Relaxed crystal structures

Rh3Bi14 (Fddd), relaxed in r2SCAN+rVV10:
{"group": "Fddd", "origin": 2, "cell": {"a": 6.863, "b": 17.493, "c": 31.821}, "sites": [["Rh", "8a", 0.125, 0.125, 0.125], ["Rh", "16c", 0, 0, 0], ["Bi", "16f", 0.125, 0.4038, 0.125], ["Bi", "32h", 0.0061, 0.256, 0.4279], ["Bi", "32h", 0.0717, 0.3163, 0.9277], ["Bi", "32h", 0.0903, 0.3435, 0.5162]]}

RhBi4 (Ia-3d), relaxed in r2SCAN+rVV10:
{"group": "Ia-3d", "cell": {"a": 15.014}, "sites": [["Rh", "24c", 0.125, 0, 0.25], ["Bi", "96h", 0.0237, 0.4366, 0.1523]]}

Rh3Bi4 (C2/m), relaxed in r2SCAN+rVV10:
{"group": "C2/m", "cell": {"a": 13.011, "b": 4.21, "c": 5.867, "beta": 106.09}, "sites": [["Rh", "2a", 0, 0, 0], ["Rh", "4i", 0.2294, 0, 0.3149], ["Bi", "4i", 0.4196, 0, 0.6829], ["Bi", "4i", 0.1678, 0, 0.82]]}

Rh3Bi4 (C2/m), relaxed in r2SCAN:
{"group": "C2/m", "cell": {"a": 13.493, "b": 4.086, "c": 6.384, "beta": 112.39}, "sites": [["Rh", "2a", 0, 0, 0], ["Rh", "4i", 0.2388, 0, 0.2985], ["Bi", "4i", 0.404, 0, 0.6992], ["Bi", "4i", 0.1562, 0, 0.8259]]}

RhBi3 (Im-3), relaxed in r2SCAN+rVV10:
{"group": "Im-3", "cell": {"a": 9.655}, "sites": [["Rh", "8c", 0.25, 0.25, 0.25], ["Bi", "24g", 0, 0.3359, 0.1574]]}

RhBi4 (Im-3m), relaxed in r2SCAN:
{"group": "Im-3m", "cell": {"a": 6.672}, "sites": [["Rh", "2a", 0, 0, 0], ["Bi", "8c", 0.25, 0.25, 0.25]]}

RhBi4 (Fddd), relaxed in r2SCAN+rVV10:
{"group": "Fddd", "origin": 2, "cell": {"a": 7.106, "b": 16.671, "c": 31.443}, "sites": [["Rh", "8a", 0.125, 0.125, 0.125], ["Rh", "16c", 0, 0, 0], ["Bi", "32h", -0.001, 0.2462, 0.4265], ["Bi", "32h", 0.081, 0.3192, 0.9269], ["Bi", "32h", 0.0904, 0.3368, 0.5129]]}

Rh2Bi (Fm-3m), relaxed in r2SCAN:
{"group": "Fm-3m", "cell": {"a": 6.156}, "sites": [["Bi", "4a", 0, 0, 0], ["Rh", "8c", 0.25, 0.25, 0.25]]}

Rh5Bi8 (P-1), relaxed in r2SCAN+rVV10:
{"group": "P-1", "cell": {"a": 6.835, "b": 7.201, "c": 7.216, "alpha": 69.77, "beta": 112.53, "gamma": 91.93}, "sites": [["Rh", "1a", 0, 0, 0], ["Rh", "2i", 0.463, 0.0406, 0.2777], ["Rh", "2i", 0.4596, 0.5457, 0.773], ["Bi", "2i", 0.8253, 0.136, 0.5471], ["Bi", "2i", 0.8321, 0.6334, 0.0513], ["Bi", "2i", 0.3115, 0.3407, 0.4863], ["Bi", "2i", 0.3385, 0.828, 1.0015]]}

Rh5Bi8 (C2/m), relaxed in r2SCAN+rVV10:
{"group": "C2/m", "cell": {"a": 12.945, "b": 4.158, "c": 11.77, "beta": 104.06}, "sites": [["Rh", "2a", 0, 0, 0], ["Rh", "4i", 0.2225, 0, 0.1572], ["Rh", "4i", 0.242, 0, 0.6631], ["Bi", "4i", 0.3987, 0, 0.3429], ["Bi", "4i", 0.4273, 0, 0.8399], ["Bi", "4i", 0.1546, 0, 0.422], ["Bi", "4i", 0.1706, 0, 0.91]]}

Rh5Bi8 (P-1), relaxed in r2SCAN+rVV10:
{"group": "P-1", "cell": {"a": 6.939, "b": 7.915, "c": 6.304, "alpha": 90.22, "beta": 110.72, "gamma": 73.74}, "sites": [["Rh", "1a", 0, 0, 0], ["Rh", "2i", 0.4762, 0.8772, 0.3012], ["Rh", "2i", 0.4811, 0.3853, 0.3083], ["Bi", "2i", 0.8095, 0.7893, 0.697], ["Bi", "2i", 0.8183, 0.3054, 0.707], ["Bi", "2i", 0.314, 0.9184, 0.8236], ["Bi", "2i", 0.293, 0.4283, 0.8333]]}

Rh5Bi8 (P-1), relaxed in r2SCAN:
{"group": "P-1", "cell": {"a": 7.001, "b": 7.954, "c": 6.357, "alpha": 90.22, "beta": 110.93, "gamma": 73.81}, "sites": [["Rh", "1a", 0, 0, 0], ["Rh", "2i", 0.4771, 0.8776, 0.3007], ["Rh", "2i", 0.482, 0.3849, 0.3074], ["Bi", "2i", 0.8054, 0.7914, 0.6978], ["Bi", "2i", 0.8137, 0.3055, 0.708], ["Bi", "2i", 0.3138, 0.9182, 0.8254], ["Bi", "2i", 0.2953, 0.4275, 0.8337]]}

Rh5Bi8 (P-1), relaxed in r2SCAN+rVV10:
{"group": "P-1", "cell": {"a": 6.996, "b": 7.44, "c": 7.444, "alpha": 64.17, "beta": 116.87, "gamma": 98.55}, "sites": [["Rh", "1a", 0, 0, 0], ["Rh", "2i", 0.4754, 0.0289, 0.2767], ["Rh", "2i", 0.48, 0.5354, 0.7685], ["Bi", "2i", 0.8121, 0.1537, 0.544], ["Bi", "2i", 0.8125, 0.6401, 0.064], ["Bi", "2i", 0.293, 0.342, 0.4822], ["Bi", "2i", 0.3169, 0.8358, 0.9963]]}

Rh5Bi8 (P2/m), relaxed in r2SCAN+rVV10:
{"group": "P2/m", "cell": {"a": 13.416, "b": 3.958, "c": 6.29, "beta": 112.04}, "sites": [["Rh", "1a", 0, 0, 0], ["Rh", "2m", 0.2407, 0, 0.3241], ["Rh", "2n", 0.7362, 0.5, 0.2875], ["Bi", "2m", 0.4062, 0, 0.7234], ["Bi", "2n", 0.9091, 0.5, 0.6818], ["Bi", "2m", 0.1646, 0, 0.856], ["Bi", "2n", 0.6425, 0.5, 0.7987]]}

Rh5Bi8 (C2/m), relaxed in r2SCAN+rVV10:
{"group": "I2/m", "cell": {"a": 8.68, "b": 7.898, "c": 8.916, "beta": 93.73}, "sites": [["Rh", "2a", 0, 0, 0], ["Rh", "4h", 0.5, 0.2863, 0], ["Rh", "4i", 0.2185, 0, 0.303], ["Bi", "4i", 0.3077, 0, 0.9908], ["Bi", "4i", 0.7719, 0, 0.3998], ["Bi", "8j", 0.5428, 0.2351, 0.7014]]}

Rh5Bi8 (C2/m), relaxed in r2SCAN+rVV10:
{"group": "I2/m", "cell": {"a": 13.395, "b": 4.001, "c": 12.501, "beta": 111.7}, "sites": [["Rh", "2a", 0, 0, 0], ["Rh", "4i", 0.2393, 0, 0.1479], ["Rh", "4i", 0.2383, 0, 0.6569], ["Bi", "4i", 0.4021, 0, 0.3486], ["Bi", "4i", 0.4067, 0, 0.8582], ["Bi", "4i", 0.1465, 0, 0.4156], ["Bi", "4i", 0.1572, 0, 0.9101]]}
